Relaxed structures: Fm-3m K2S(111) on Fm-3m Na2Te(111)

1 cell of K2S(111) on 1 of Na2Te(111), with [1-10] along [10-1]; the film is strained by −1.9% and −1.9% in the plane and +1.9% along its normal. The learned potential PET-MAD placed the film on the substrate, for up to three pairs of terminations. DFT then relaxed up to 6 Å on each side of the interface, with the rest of the substrate held and the rest of the film rigid, and the same atoms of each slab alone.

The interface (10 K, 10 Na, 5 S and 5 Te atoms), relaxed in r2SCAN+rVV10:
30
Lattice="5.1078 0 0 -2.5539 4.4234 0 0 0 53.76" pbc="T T F"
Na 2.556 1.477 6.988
Te 0.004 2.951 7.857
Na 0.007 0.006 8.958
Na -0.004 2.945 11.02
Te 0 0 12.069
Na 2.554 1.474 13.111
Na 0 0 15.196
Te 2.554 1.474 16.239
Na 0 2.949 17.282
Na 2.554 1.474 19.367
Te 0 2.949 20.409
Na -2.551 4.423 21.486
Na 0.014 2.946 23.492
Te -2.538 4.421 24.631
Na 2.572 1.472 25.68
K 0.017 2.953 27.313
S 2.571 1.478 28.425
K 0.019 0.003 29.483
K 2.581 1.478 31.608
S 0.027 0.004 32.694
K 0.027 2.953 33.802
K 0.027 0.004 35.919
S 0.027 2.953 37.027
K 2.581 1.478 38.135
K 0.027 2.953 40.252
S 2.581 1.478 41.36
K 0.026 0.003 42.445
K 2.593 1.487 44.548
S 0.037 0.013 45.672
K 0.034 2.96 46.787

The strained slab of Fm-3m K2S(111) alone (10 K and 5 S atoms), relaxed in r2SCAN+rVV10:
15
Lattice="5.1078 0 0 -2.5539 4.4234 0 0 0 33.6" pbc="T T F"
K 0.03 2.952 7.036
S 2.584 1.473 8.16
K 0.032 0.001 9.281
K 2.586 1.477 11.382
S 0.031 0.002 12.47
K 0.031 2.951 13.579
K 0.031 0.002 15.695
S 0.031 2.951 16.803
K 2.585 1.476 17.912
K 0.031 2.95 20.028
S 2.585 1.476 21.137
K 0.03 0.001 22.222
K 2.597 1.485 24.325
S 0.041 0.011 25.449
K 0.038 2.958 26.564
